Relaxed structures: amorphous SiO2/HfO2 with an oxide layer of 75% Tb and 25% Sr

Each slab has the added oxide between SiO2 below and HfO2 above. Learned potentials melted, quenched and relaxed it. DFT then relaxed only its middle, for up to 12 steps.

A slab (Hf24O107Si24Sr2Tb6), relaxed in r2SCAN:
163
Lattice="10.5 0 0 0 10.5 0 0 0 29" pbc="T T F"
O 4.413 2.258 5.266
O 3.94 5.146 5.316
O 2.058 3.404 5.455
O 4.41 7.723 5.571
O 2.868 0.084 5.727
O 1.858 6.798 5.726
O 5.436 10.142 5.658
Si 3.628 3.621 5.8
O 9.622 7.086 5.774
O 7.02 7.79 5.932
Si 4.308 0.776 6.015
O 0.536 1.276 5.964
Si 3.434 6.524 6.052
O 0.703 9.109 6.145
Si 5.616 8.594 6.221
O 10.113 3.799 6.296
Si 0.883 2.815 6.384
O 7.891 5.193 6.405
Si 0.564 7.515 6.402
Si 8.194 6.815 6.526
Si 1.424 10.497 6.463
O 8.135 2.381 7.117
Si 8.693 3.921 7.069
O 3.928 3.719 7.389
O 4.317 1.161 7.607
O 3.536 6.479 7.662
O 5.439 8.671 7.838
O 1.507 2.741 7.901
O 0.491 7.145 7.999
O 1.609 0.13 8.085
O 6.822 0.281 8.135
O 8.406 7.182 8.106
Si 4.563 2.6 8.344
Si 7.302 1.797 8.401
O 6.127 2.892 8.441
O 8.848 4.271 8.63
Si 1.221 1.483 8.888
Si 9.74 7.282 9.045
Si 6.03 9.64 8.989
Si 3.542 7.089 9.156
O 3.051 8.617 9.331
O 10.427 1.801 9.715
O 3.734 2.801 9.71
O 7.945 2.023 9.838
O 5.021 6.744 9.775
O 9.63 8.619 9.933
O 4.866 10.347 9.866
Si 8.81 4.802 10.113
O 9.869 6.05 10.124
O 2.527 6.2 10.116
O 7.015 8.955 10.054
O 2.283 0.75 10.162
Si 3.31 9.971 10.296
O 7.381 5.507 10.475
Si 5.838 5.847 10.846
Si 9.265 1.858 10.898
Si 8.438 9.253 10.861
O 8.744 0.271 11.139
O 5.197 4.375 11.071
Si 3.958 3.366 11.19
O 9.133 3.65 11.196
Si 2.344 5.811 11.64
O 2.691 4.253 11.803
O 3.51 9.373 11.8
O 4.281 2.148 12.17
O 8.031 8.543 12.248
O 5.823 6.52 12.286
O 10.088 1.791 12.408
O 2.006 6.785 12.782
Tb 5.733 8.625 12.769
O 0.185 9.629 12.865
Sr 7.665 4.742 13.096
Si 0.188 0.669 13.408
Si 5.215 1.831 13.452
O 6.6 2.615 13.541
O 5.378 0.234 13.668
Tb 2.302 9.128 13.654
O 1.723 0.872 13.934
O 9.111 6.372 14.139
Tb 9.16 8.489 14.128
O 4.26 8.337 14.579
O 4.503 2.462 14.806
O 6.924 8.439 14.752
O 9.778 0.545 14.851
O 6.271 5.141 15.161
O 0.688 3.279 15.291
O 8.326 3.437 15.418
O 0.802 8.594 15.383
Hf 5.17 9.94 15.649
Hf 6.297 3.133 15.711
Tb 2.53 2.077 15.77
Tb 9.976 5.261 15.755
Hf 9.732 2.231 16.07
Hf 6.71 6.842 16.056
O 3.372 10.471 16.08
O 6.445 0.918 16.406
Sr 2.961 7.305 16.722
O 1.244 5.706 16.939
Hf 0.255 9.724 16.885
O 8.383 6.416 16.956
O 1.021 1.092 17.152
O 5.888 8.817 17.201
O 8.931 9.088 17.255
O 5.396 3.528 17.378
O 8.921 1.203 17.629
O 9.808 3.788 17.614
O 5.504 6.307 17.61
O 2.471 3.158 18.016
Hf 7.405 10.296 17.953
O 1.075 8.443 18.14
Hf 0.976 4.527 18.505
O 3.72 8.225 18.904
Hf 5.676 4.618 18.988
Tb 8.969 7.273 18.973
Hf 1.812 1.621 19.132
Hf 5.609 7.634 19.207
Hf 8.819 2.435 19.297
O 7.271 8.725 19.32
O 7.345 3.603 19.403
O 3.269 0.28 19.615
O 7.476 0.836 19.644
O 7.057 6.119 19.641
O 0.549 0.081 19.673
O 0.34 2.898 19.679
O 4.098 5.646 19.718
O 0.204 5.939 19.683
Hf 2.154 8.992 19.694
O 2.032 1.979 21.326
O 5.534 1.977 21.323
O 9.034 1.977 21.324
O 2.033 7.23 21.333
O 5.532 7.228 21.328
O 9.038 7.227 21.331
O 2.035 4.704 21.526
O 5.534 4.703 21.524
O 9.037 4.702 21.523
O 2.035 9.952 21.523
O 5.536 9.951 21.52
O 9.039 9.95 21.523
Hf 0.287 0.567 21.81
Hf 3.785 0.567 21.808
Hf 7.288 0.565 21.808
Hf 0.285 5.818 21.817
Hf 3.785 5.818 21.816
Hf 7.286 5.816 21.814
Hf 2.034 3.23 22.912
Hf 5.534 3.228 22.909
Hf 9.035 3.228 22.91
Hf 2.035 8.483 22.916
Hf 5.536 8.481 22.912
Hf 9.037 8.48 22.914
O 0.282 1.935 23.282
O 3.787 1.936 23.279
O 7.285 1.936 23.277
O 0.285 4.375 23.339
O 3.784 4.376 23.339
O 7.285 4.376 23.337
O 0.283 7.185 23.292
O 3.791 7.187 23.288
O 7.283 7.188 23.283
O 0.288 9.627 23.339
O 3.785 9.629 23.336
O 7.287 9.629 23.335

A slab (Hf24O107Si24Sr2Tb6), relaxed in r2SCAN:
163
Lattice="10.5 0 0 0 10.5 0 0 0 29" pbc="T T F"
O 0.461 9.756 5.056
O 0.655 1.933 5.161
O 9.621 7.134 5.251
O 3.019 0.403 5.488
O 9.746 4.379 5.555
Si 1.363 0.512 5.665
Si 9.87 8.713 5.749
O 8.379 9.39 5.739
Si 10.28 2.947 6.146
Si 9.252 5.818 6.199
O 5.738 10.232 6.168
Si 4.124 10.233 6.546
O 7.651 5.815 6.604
O 3.642 8.702 6.606
O 8.962 2.128 6.684
O 4.944 6.432 6.682
Si 7.14 9.61 6.796
O 2.16 6.698 7.145
O 0.056 8.493 7.202
O 1.25 0.537 7.281
Si 3.674 7.267 7.317
Si 6.43 6.566 7.397
O 0.745 3.134 7.461
O 6.796 8.162 7.46
O 10.139 5.967 7.555
Si 0.728 7.141 7.797
O 7.773 0.113 7.91
O 4.055 0.388 8.039
Si 8.644 1.46 8.136
Si 0.999 1.764 8.318
O 6.143 5.999 8.918
O 3.961 7.389 8.912
O 10.051 1.395 8.974
O 7.652 2.283 9.16
O 1.134 7.4 9.317
Si 3.72 1.163 9.413
O 2.124 1.589 9.462
O 4.404 2.617 9.516
Si 4.842 6.403 9.8
O 9.154 7.89 10.092
O 8.259 4.575 10.22
O 4.1 5.077 10.261
Si 7.648 3.163 10.551
Si 0.131 7.547 10.56
O 4.219 0.291 10.682
Si 4.541 3.604 10.789
Tb 7.959 6.46 11.143
O 5.436 7.174 11.097
O 6.096 3.464 11.218
O 10.424 6.04 11.218
O 6.75 10.284 11.495
O 9.481 10.251 11.606
O 1.008 8.356 11.67
O 8.343 2.443 11.83
Si 5.221 0.022 11.961
O 3.501 3.366 12.011
Si 8.128 9.69 12.221
Tb 10.207 1.573 12.523
O 0.878 3.994 12.592
Si 4.724 7.513 12.562
O 7.893 8.15 12.612
Si 10.472 5.394 12.715
O 3.146 7.062 12.681
O 4.638 9.134 12.658
Si 1.686 7.765 13.003
O 5.041 1.067 13.162
Si 2.347 3.36 13.157
O 8.939 5.313 13.173
O 1.92 1.812 13.503
O 0.822 6.501 13.589
O 5.451 6.588 13.612
O 8.199 0.024 13.717
Sr 7.168 2.256 14.017
O 1.858 8.91 14.114
O 9.751 2.3 14.501
Tb 3.407 0.071 14.58
O 2.688 4.074 14.556
Sr 7.536 6.606 14.843
Si 8.315 9.683 15.134
O 9.378 8.482 15.188
O 6.853 8.936 15.198
Tb 3.769 6.131 15.255
O 4.295 8.531 15.525
Tb 0.91 2.56 15.728
O 5.175 0.412 16.035
O 1.862 0.579 16.117
Tb 0.813 8.497 16.141
Si 5.566 9.316 16.133
O 5.605 5.672 16.178
O 8.518 0.286 16.262
O 1.885 6.596 16.293
O 6.183 9.26 17.639
O 3.544 4.62 17.834
O 0.178 1.951 17.857
O 0.136 4.636 17.878
O 0.228 9.853 17.902
O 7.395 4.447 17.954
O 7.283 6.968 18.025
O 10.49 7.221 17.988
O 3.553 9.842 18.029
O 3.606 1.879 18.053
O 3.775 7.075 18.105
Hf 9.008 0.674 18.171
O 7.11 1.562 18.151
Hf 5.466 5.762 18.155
Hf 1.938 5.88 18.218
Hf 1.945 0.553 18.316
Hf 5.24 0.6 18.348
Hf 8.925 5.751 18.501
O 8.691 9.601 19.372
Hf 7.166 3.145 19.505
Hf 0.192 3.27 19.534
Hf 3.631 3.3 19.492
Hf 6.996 8.397 19.485
Hf 0.085 8.506 19.544
Hf 3.647 8.476 19.549
O 5.427 4.326 19.604
O 1.885 4.391 19.756
O 1.838 9.613 19.802
O 8.987 1.85 19.911
O 1.824 1.85 19.95
O 8.959 4.37 19.932
O 1.83 7.111 19.902
O 5.373 9.692 19.877
O 5.347 1.883 19.987
O 5.448 7.081 19.97
O 8.896 7.124 20.036
O 0.134 3.001 21.649
O 3.631 3.002 21.646
O 7.133 3.003 21.647
O 0.136 8.254 21.643
O 3.634 8.252 21.644
O 7.136 8.254 21.643
O 0.133 0.474 21.843
O 3.633 0.475 21.839
O 7.135 0.477 21.841
O 0.131 5.725 21.843
O 3.634 5.726 21.842
O 7.131 5.725 21.841
Hf 1.883 1.589 22.131
Hf 5.384 1.59 22.128
Hf 8.885 1.59 22.132
Hf 1.882 6.839 22.127
Hf 5.383 6.841 22.128
Hf 8.881 6.839 22.129
Hf 0.132 4.253 23.233
Hf 3.633 4.253 23.231
Hf 7.131 4.253 23.231
Hf 0.133 9.501 23.23
Hf 3.633 9.503 23.229
Hf 7.134 9.504 23.229
O 1.883 2.957 23.604
O 5.382 2.957 23.601
O 8.884 2.958 23.604
O 1.882 8.207 23.598
O 5.385 8.209 23.599
O 8.883 8.208 23.6
O 1.884 0.148 23.657
O 5.383 0.149 23.653
O 8.883 0.15 23.658
O 1.883 5.399 23.654
O 5.383 5.399 23.656
O 8.879 5.399 23.657

A slab (Hf24O107Si24Sr2Tb6), relaxed in r2SCAN:
163
Lattice="10.5 0 0 0 10.5 0 0 0 29" pbc="T T F"
O 3.448 8.718 5.077
O 0.634 7.739 5.232
O 6.03 9.548 5.207
O 8.596 8.468 5.566
O 4.009 0.845 5.674
O 7.993 0.663 5.839
Si 2.166 7.961 5.803
Si 4.506 9.771 5.788
O 9.42 3.087 5.957
O 9.349 5.873 6.049
O 2.666 6.396 6.029
Si 7.485 9.611 5.98
O 3.148 3.468 6.141
Si 9.773 7.464 6.122
O 10.472 0.589 6.223
Si 9.185 1.55 6.517
Si 3.411 1.947 6.736
Si 2.521 4.906 6.737
Si 9.834 4.478 6.762
O 0.948 4.583 6.911
O 1.863 9.152 6.918
Si 1.078 0.036 7.279
O 2.069 1.305 7.394
O 4.611 9.432 7.386
O 7.209 9.273 7.543
O 10.144 7.732 7.698
O 4.399 2.02 8.034
O 8.902 1.745 8.117
O 3.348 5.159 8.095
O 9.188 4.302 8.251
Si 5.838 8.989 8.341
O 0.243 10.16 8.619
O 5.655 7.423 8.729
O 5.89 4.797 8.875
Si 10.273 8.637 9.04
Si 9.183 2.983 9.18
Si 4.281 4.716 9.301
Si 4.389 1.95 9.666
Si 6.016 6.219 9.707
O 5.603 9.736 9.741
O 8.879 8.655 9.91
O 0.06 3.029 10.033
O 0.793 7.842 9.98
O 3.76 3.403 10.078
O 8.002 3.101 10.238
O 3.555 0.721 10.316
O 3.178 8.6 10.27
O 5.818 1.856 10.376
O 4.524 5.909 10.423
O 7.378 6.512 10.549
Si 4.224 9.76 10.61
Si 8.253 7.835 11.149
Si 1.815 8.303 11.158
Si 6.913 2.603 11.305
Si 0.375 3.384 11.62
O 1.352 9.8 11.659
O 1.66 4.293 11.972
O 7.2 8.773 11.968
O 6.297 3.85 12.109
O 0.688 1.89 12.192
O 4.644 9.453 12.162
O 7.589 1.486 12.286
O 9.648 4.224 12.347
O 9.218 7.178 12.276
O 1.927 7.254 12.337
Si 0.848 0.401 12.738
Sr 3.934 5.022 12.684
O 5.673 6.79 12.7
Si 5.813 8.378 12.776
Tb 7.688 5.412 12.916
O 9.759 10.446 13.013
Si 8.491 0.925 13.496
Tb 0.69 5.662 13.486
O 1.713 0.29 14.074
Tb 9.352 8.455 14.328
O 5.639 8.936 14.258
O 9.142 2.109 14.366
O 7.767 10.363 14.434
O 2.576 5.534 14.616
Tb 3.719 10.051 14.631
O 7.756 7.002 14.666
O 7.692 4.346 14.861
Si 8.982 3.446 15.307
O 10.289 4.4 15.282
O 0.449 7.334 15.279
O 3.162 8.468 15.768
Hf 6.751 9.347 15.937
O 5.253 0.322 16.106
Hf 2.326 6.767 16.074
Hf 6.902 5.888 16.247
O 5.388 4.6 16.336
O 8.774 9.102 16.437
O 5.876 7.632 16.505
O 8.856 2.874 16.82
Sr 10.222 0.807 17.085
O 8.526 5.97 17.513
O 1.08 6.124 17.707
O 3.576 6.396 17.715
Tb 10.084 7.786 17.724
O 1.071 2.613 17.838
Tb 10.252 4.321 17.805
O 1.02 9.409 17.83
O 6.362 2.511 18.007
O 6.483 9.59 17.995
Hf 5.162 0.803 18.085
Hf 5.013 4.114 18.235
O 3.809 2.232 18.33
O 6.086 5.969 18.328
Hf 4.896 7.863 18.413
O 3.882 9.783 18.506
O 8.702 0.766 19.186
Hf 2.141 2.677 19.45
O 8.657 7.856 19.418
Hf 7.632 2.508 19.546
O 8.714 4.203 19.476
O 3.431 4.416 19.474
Hf 7.657 5.988 19.52
Hf 2.269 6.093 19.456
Hf 2.103 9.41 19.478
Hf 7.658 9.587 19.624
O 3.436 7.722 19.832
O 0.948 4.358 19.929
O 0.896 7.738 19.945
O 1.392 0.787 19.973
O 6.182 0.76 19.986
O 6.219 4.163 20.002
O 6.191 7.879 20.002
O 2.134 2.539 21.633
O 7.384 2.529 21.634
O 2.136 6.028 21.628
O 7.385 6.032 21.631
O 2.136 9.531 21.632
O 7.386 9.525 21.633
O 4.859 2.529 21.827
O 10.107 2.534 21.824
O 4.861 6.029 21.824
O 10.11 6.031 21.821
O 4.86 9.528 21.824
O 10.112 9.534 21.827
Hf 0.724 0.785 22.117
Hf 5.975 0.778 22.118
Hf 0.727 4.283 22.114
Hf 5.975 4.28 22.117
Hf 0.727 7.78 22.112
Hf 5.979 7.778 22.117
Hf 3.39 2.53 23.215
Hf 8.641 2.531 23.217
Hf 3.391 6.028 23.213
Hf 8.644 6.029 23.214
Hf 3.392 9.527 23.215
Hf 8.642 9.529 23.216
O 2.098 0.786 23.586
O 4.538 0.777 23.64
O 7.347 0.78 23.587
O 9.788 0.782 23.642
O 2.099 4.286 23.59
O 4.54 4.279 23.641
O 7.35 4.283 23.587
O 9.791 4.281 23.64
O 2.1 7.78 23.584
O 4.54 7.778 23.641
O 7.351 7.781 23.591
O 9.792 7.779 23.637

A slab (Hf24O107Si24Sr2Tb6), relaxed in r2SCAN:
163
Lattice="10.5 0 0 0 10.5 0 0 0 29" pbc="T T F"
O 6.463 9.793 5.317
O 0.962 0.732 5.37
O 8.982 10.395 5.378
O 3.79 0.089 5.598
O 9.45 2.54 5.618
O 8.366 7.775 5.555
O 7.145 3.904 5.698
O 9.337 5.275 5.928
Si 7.912 9.303 5.896
Si 9.97 1.032 5.978
O 4.889 5.607 6.001
O 4.597 8.189 6.045
Si 2.286 0.317 6.234
O 4.737 3.018 6.241
Si 5.062 9.721 6.155
Si 8.681 3.822 6.265
Si 5.747 4.28 6.432
Si 9.066 6.73 6.609
Si 4.341 6.861 6.906
O 0.046 7.358 6.94
O 1.889 9.407 6.946
O 2.49 1.681 7.108
O 2.732 6.909 7.251
Si 3.699 2.698 7.43
Si 1.471 7.931 7.503
O 7.829 9.237 7.529
O 9.979 0.842 7.594
O 5.452 10.163 7.694
O 8.748 3.639 7.885
O 8.011 6.479 7.869
O 3.157 4.156 7.971
O 6.177 4.528 7.983
O 5.326 6.929 8.215
O 4.516 2.015 8.649
O 0.675 4.201 8.609
Si 6.609 5.971 8.59
Si 6.807 9.943 8.584
O 7.676 0.802 8.932
Si 9.306 0.827 9.064
O 1.223 8.172 9.111
Si 9.732 3.703 9.164
Si 2.158 4.359 9.232
O 9.753 2.207 9.803
O 9.911 10.023 9.805
O 9.26 7.437 9.946
Si 3.837 1.996 10.114
O 2.515 2.973 10.117
O 2.376 5.627 10.139
O 6.967 6.036 10.146
O 6.636 9.26 10.058
Si 10.421 8.532 10.178
O 9.252 4.76 10.287
Si 8.517 6.186 10.686
O 3.334 0.579 10.772
Tb 2.677 7.704 11.089
O 4.861 2.673 11.174
O 0.7 8.314 11.551
Si 6.999 9.665 11.661
O 6.531 0.726 11.782
O 8.478 9.504 12.24
O 8.587 6.301 12.253
Si 3.115 0.344 12.412
Si 5.636 1.885 12.439
Sr 2.903 3.886 12.432
O 3.329 6.239 12.46
O 6.043 8.731 12.585
O 0.567 3.348 12.828
O 3.082 9.301 12.773
O 1.785 1.088 12.984
O 4.309 1.185 13.159
O 6.288 2.987 13.337
Tb 9.718 4.967 13.43
O 9.624 1.175 13.64
Si 0.547 1.941 13.642
O 5.464 6.637 13.947
Si 3.872 6.279 13.969
Si 6.124 8.149 14.123
Hf 9.192 9.694 14.21
O 3.755 4.768 14.552
O 7.708 7.974 14.639
O 2.901 7.188 14.843
O 8.253 4.546 14.908
Tb 5.935 4.285 15.119
O 5.166 9.009 15.092
O 0.723 2.306 15.207
O 10.425 6.071 15.171
O 0.436 9.45 15.219
Tb 2.862 9.314 15.286
O 8.063 0.025 15.478
Tb 8.664 2.111 15.755
Hf 8.539 6.426 15.958
O 6.622 2.596 16.246
O 6.533 6.073 16.278
Tb 1.813 5.976 16.418
O 2.054 0.396 17.009
O 2.155 3.924 17.146
O 2.06 8.097 17.065
Hf 1.075 2.265 17.25
O 9.502 8.024 17.195
O 9.766 3.313 17.365
Sr 6.095 9.406 17.367
O 9.987 0.711 17.5
Hf 0.57 9.421 17.471
O 4.591 0.826 17.61
O 4.723 4.194 17.586
O 4.553 7.352 17.675
O 8.554 5.746 17.788
Hf 5.808 2.402 18.069
Hf 5.919 5.928 18.205
O 7.206 0.95 18.498
O 2.176 5.938 18.73
O 6.997 3.997 18.871
O 6.996 7.553 18.866
Hf 3.182 4.143 19.013
Hf 3.252 0.53 19.096
O 2.054 2.27 19.065
Hf 8.944 4.141 19.058
Hf 8.898 7.42 19.102
Hf 3.191 7.71 19.086
Hf 8.931 0.669 19.235
O 1.893 9.421 19.165
O 9.717 9.306 19.497
O 4.467 9.371 19.621
O 4.532 2.402 19.684
O 9.764 2.364 19.732
O 4.541 5.762 19.72
O 9.918 5.802 19.75
O 3.351 0.59 21.321
O 8.604 0.596 21.307
O 3.352 4.08 21.328
O 8.604 4.092 21.307
O 3.354 7.578 21.321
O 8.606 7.59 21.305
O 0.629 0.592 21.517
O 5.875 0.592 21.505
O 0.63 4.09 21.52
O 5.877 4.09 21.511
O 0.632 7.593 21.512
O 5.878 7.588 21.501
Hf 4.757 2.34 21.807
Hf 10.014 2.342 21.799
Hf 4.759 5.838 21.806
Hf 10.015 5.842 21.795
Hf 4.761 9.338 21.798
Hf 10.016 9.342 21.796
Hf 2.097 0.588 22.908
Hf 7.345 0.592 22.89
Hf 2.095 4.087 22.912
Hf 7.348 4.092 22.892
Hf 2.096 7.587 22.906
Hf 7.348 7.591 22.887
O 0.945 2.339 23.336
O 3.388 2.332 23.285
O 6.196 2.342 23.326
O 8.635 2.346 23.264
O 0.944 5.842 23.332
O 3.387 5.837 23.28
O 6.197 5.845 23.326
O 8.636 5.846 23.259
O 0.946 9.34 23.333
O 3.388 9.333 23.269
O 6.197 9.342 23.32
O 8.636 9.342 23.257

A slab (Hf24O107Si24Sr2Tb6), relaxed in r2SCAN:
163
Lattice="10.5 0 0 0 10.5 0 0 0 29" pbc="T T F"
O 3.967 4.629 5.016
O 3.258 1.998 5.252
O 1.226 3.705 5.308
O 4.621 7.228 5.349
Si 2.859 3.557 5.611
O 6.643 5.344 5.679
Si 5.016 5.669 5.763
O 6.356 9.007 6.014
O 9.648 1.973 6.08
O 9.304 4.615 6.059
O 8.404 7.239 6.117
O 3.869 9.921 6.068
O 8.76 9.915 6.241
Si 10.417 3.417 6.29
Si 4.815 8.59 6.283
Si 8.084 5.656 6.444
Si 3.644 0.997 6.498
Si 7.81 8.662 6.646
Si 8.967 0.831 7.029
O 5.014 1.647 7.087
O 2.965 3.715 7.223
O 4.716 5.544 7.341
O 2.458 1.23 7.641
O 7.546 1.38 7.587
O 0.539 3.223 7.809
O 4.599 8.04 7.813
O 2.336 6.853 7.997
O 8.011 5.58 8.073
Si 6.07 1.26 8.234
Si 2.073 2.758 8.175
Si 3.93 6.607 8.239
O 9.85 0.458 8.323
O 7.625 8.585 8.279
O 5.637 10.237 8.602
O 10.43 6.488 8.797
O 0.984 8.976 8.888
Si 1.207 7.397 9.038
Si 9.032 5.877 9.326
Si 6.753 9.345 9.439
O 5.866 2.232 9.509
Si 0.189 10.228 9.515
O 2.461 3.18 9.674
O 4.116 6.428 9.817
O 9.028 4.415 10.058
O 7.636 0.009 10.201
O 0.986 0.836 10.325
O 8.84 6.954 10.553
O 6.245 8.396 10.619
O 1.092 7.232 10.676
O 9.914 9.377 10.746
Si 5.697 2.536 11.077
Si 2.794 3.404 11.235
Si 10.11 7.81 11.2
O 8.7 2.148 11.34
O 6.669 3.812 11.374
Si 8.325 3.793 11.376
Si 3.935 6.367 11.431
Si 7.787 0.768 11.611
O 4.178 2.609 11.564
O 3.167 4.936 11.617
O 6.3 1.325 12.019
O 5.437 6.436 12.075
O 1.561 3.098 12.206
Si 6.186 7.921 12.21
Tb 0.272 1.364 12.267
O 3.077 7.378 12.297
O 8.841 4.474 12.707
O 10.275 7.627 12.772
O 8.476 0.072 12.864
O 7.543 7.547 12.974
Sr 1.127 5.615 13.083
O 5.385 9.028 13.081
O 1.193 0.224 13.808
Tb 9.033 8.749 14.133
Tb 7.414 5.328 14.212
Tb 3.713 7.976 14.331
Sr 5.832 0.453 14.532
O 2.244 6.518 14.946
O 9.927 1.802 15.003
O 5.453 6.766 15.011
Si 0.638 0.712 15.243
O 6.677 3.176 15.361
O 8.441 6.965 15.425
O 9.035 4.505 15.495
O 7.534 9.489 15.808
O 10.412 9.839 15.826
O 3.584 3.778 15.903
O 4.177 9.648 15.903
O 1.89 1.429 16.069
Hf 8.591 2.708 16.311
Hf 6.646 7.615 16.318
Si 2.666 2.705 16.758
Tb 2.345 5.738 16.897
O 6.827 5.477 16.981
Hf 5.478 3.912 17.066
Hf 9.004 5.718 17.202
O 0.296 6.604 17.396
Hf 9.049 9.671 17.364
O 1.538 3.598 17.508
O 9.356 1.095 17.653
O 3.897 2.239 17.745
O 9.479 3.743 17.739
O 6.882 2.597 17.842
O 8.16 7.666 17.889
O 5.778 8.44 17.879
Hf 3.97 9.427 17.855
O 3.196 7.581 17.959
O 4.316 5.133 18.296
O 10.467 9.133 18.642
O 2.476 0.061 18.872
O 7.757 10.155 19.114
O 5.101 0.13 19.152
Hf 0.321 3.942 19.262
O 9.528 5.496 19.348
O 1.694 5.435 19.421
Hf 0.191 7.194 19.467
Hf 7.061 8.317 19.542
Tb 0.332 0.569 19.627
Hf 7.167 1.565 19.558
Hf 3.713 1.473 19.66
Hf 3.558 6.491 19.674
O 9 2.343 20.11
O 1.714 2.442 20.074
O 5.443 2.506 20.188
O 5.244 7.627 20.193
O 1.976 7.809 20.235
O 8.888 7.886 20.271
O 0.126 1.216 21.802
O 3.631 1.216 21.807
O 7.128 1.218 21.805
O 0.129 6.465 21.802
O 3.63 6.466 21.805
O 7.124 6.467 21.807
O 0.13 3.741 21.997
O 3.632 3.743 21.998
O 7.125 3.744 21.999
O 0.128 8.993 21.997
O 3.631 8.993 21.998
O 7.127 8.995 21.997
Hf 1.881 2.627 22.285
Hf 5.378 2.626 22.289
Hf 8.877 2.628 22.287
Hf 1.879 7.879 22.284
Hf 5.379 7.876 22.288
Hf 8.878 7.879 22.286
Hf 0.13 5.213 23.386
Hf 3.631 5.213 23.389
Hf 7.128 5.212 23.391
Hf 0.13 10.466 23.387
Hf 3.631 10.462 23.389
Hf 7.129 10.464 23.389
O 1.875 1.259 23.759
O 5.383 1.257 23.765
O 8.881 1.258 23.762
O 1.882 4.065 23.812
O 5.377 4.063 23.82
O 8.878 4.063 23.813
O 1.876 6.507 23.755
O 5.379 6.506 23.763
O 8.88 6.504 23.756
O 1.881 9.317 23.81
O 5.38 9.314 23.816
O 8.878 9.315 23.812

A slab (Hf24O107Si24Sr2Tb6), relaxed in r2SCAN:
163
Lattice="10.5 0 0 0 10.5 0 0 0 30" pbc="T T F"
O 2.502 4.258 5.479
O 5.231 5.897 5.702
O 10.445 3.09 5.898
Si 3.899 4.96 6.129
O 7.493 2.953 6.323
O 7.966 6.501 6.358
Si 1.437 3.488 6.493
O 4.702 3.563 6.457
Si 9.06 3.06 6.838
Si 6.396 6.218 6.846
O 0.376 6.528 6.871
O 3.147 6.063 7.102
O 2.119 2.193 7.157
Si 6.14 3.351 7.206
Si 9.309 6.097 7.241
O 9.16 4.525 7.483
O 5.918 7.503 7.701
O 6.425 4.864 7.783
Si 1.668 5.991 7.792
O 9.197 1.808 7.872
O 1.319 4.409 7.852
O 5.834 2.175 8.275
O 5.696 10.062 8.44
O 3.481 0.656 8.521
Si 2.323 1.757 8.709
O 9.209 6.753 8.69
Si 5.029 0.92 8.94
Si 6.169 8.598 8.861
O 7.749 8.847 9.052
O 0.892 1.212 9.231
O 1.892 6.64 9.272
Si 9.854 1.72 9.354
O 3.052 2.757 9.812
Si 8.839 7.87 9.786
O 9.521 3.198 9.871
O 5.314 8.136 10.157
O 10.118 8.725 10.289
O 9.217 0.676 10.426
O 5.121 1.249 10.559
Si 1.858 5.961 10.733
O 0.583 4.99 10.755
O 3.402 5.39 10.764
O 8.1 7.169 11.031
Si 4.075 2.462 11.054
Si 9.855 4.049 11.192
Si 9.894 9.945 11.383
O 5.086 3.671 11.509
O 8.478 4.76 11.684
O 5.877 6.208 11.822
Si 5.358 7.938 11.77
Si 4.55 5.15 11.876
O 1.68 6.801 12.096
O 0.777 10.389 12.13
Si 7.755 6.127 12.211
Tb 7.053 0.474 12.27
O 3.248 2.047 12.341
O 10.407 2.984 12.252
O 8.73 9.611 12.376
O 3.913 7.867 12.475
O 6.229 9.002 12.473
Si 2.857 6.861 13.226
O 3.788 5.444 13.278
O 8.499 1.537 13.521
Si 1.142 0.042 13.731
O 5.335 0.969 13.682
Si 9.824 2.422 13.655
O 7.771 6.421 13.724
Si 3.804 1.449 13.771
O 2.801 0.116 13.951
O 0.612 1.538 14.25
O 9.551 3.74 14.546
O 0.59 9.396 14.646
O 2.323 7.107 14.678
O 3.549 2.428 15.01
O 7.207 2.964 15.751
Sr 7.865 0.492 15.855
O 5.084 7.842 15.921
Tb 3.887 9.626 15.936
Si 8.729 3.466 15.972
Sr 7.168 6.652 16.107
Tb 0.383 8.027 16.292
Tb 3.657 6.266 16.381
O 9.562 2.188 16.527
Tb 5.152 2.735 16.508
Tb 1.292 2.363 16.657
O 8.954 4.849 16.789
O 5.447 4.959 16.811
O 9.19 9.272 16.83
O 5.49 0.385 16.916
O 2.269 4.447 16.912
O 2.362 8.419 17.005
O 2.635 0.664 17.125
O 0.375 0.698 18.519
O 7.621 0.759 18.512
O 4.194 3.283 18.529
O 0.39 5.987 18.549
O 0.498 3.388 18.631
O 7.404 6.042 18.607
O 3.832 6.088 18.611
O 0.407 8.64 18.619
O 7.368 8.702 18.624
Hf 2.072 9.919 18.645
O 7.348 3.518 18.683
O 4.06 9.133 18.725
Hf 9.206 9.956 18.823
Hf 5.888 10.055 18.783
Hf 2.061 4.843 18.898
Hf 9.115 4.825 18.884
Hf 5.685 4.884 18.925
O 2.379 1.044 20.007
O 5.608 1.085 20.072
Hf 0.453 2.047 20.137
Hf 7.509 2.142 20.113
Hf 3.963 2.272 20.233
Hf 0.417 7.364 20.191
Hf 7.398 7.419 20.186
Hf 3.906 7.558 20.154
O 9.226 1.006 20.4
O 2.163 6.331 20.394
O 9.162 6.261 20.378
O 5.614 6.354 20.365
O 9.208 3.535 20.54
O 2.249 3.577 20.574
O 5.66 3.62 20.649
O 2.166 8.848 20.559
O 9.175 8.803 20.572
O 5.736 8.856 20.631
O 0.443 2.44 22.268
O 3.94 2.44 22.269
O 7.442 2.443 22.268
O 0.444 7.691 22.27
O 3.942 7.691 22.271
O 7.445 7.692 22.271
O 0.448 4.968 22.465
O 3.947 4.967 22.465
O 7.448 4.969 22.462
O 0.447 10.216 22.464
O 3.946 10.216 22.465
O 7.447 10.218 22.462
Hf 2.197 3.852 22.755
Hf 5.697 3.854 22.752
Hf 9.197 3.854 22.752
Hf 2.196 9.103 22.756
Hf 5.696 9.104 22.754
Hf 9.196 9.104 22.755
Hf 0.447 1.189 23.852
Hf 3.947 1.19 23.853
Hf 7.448 1.19 23.851
Hf 0.449 6.439 23.855
Hf 3.949 6.437 23.855
Hf 7.448 6.438 23.854
O 2.193 2.482 24.227
O 5.694 2.483 24.224
O 9.194 2.483 24.224
O 2.194 7.732 24.23
O 5.694 7.733 24.226
O 9.197 7.733 24.228
O 2.197 0.041 24.279
O 5.699 0.042 24.278
O 9.197 0.042 24.278
O 2.2 5.29 24.28
O 5.699 5.292 24.278
O 9.198 5.292 24.278
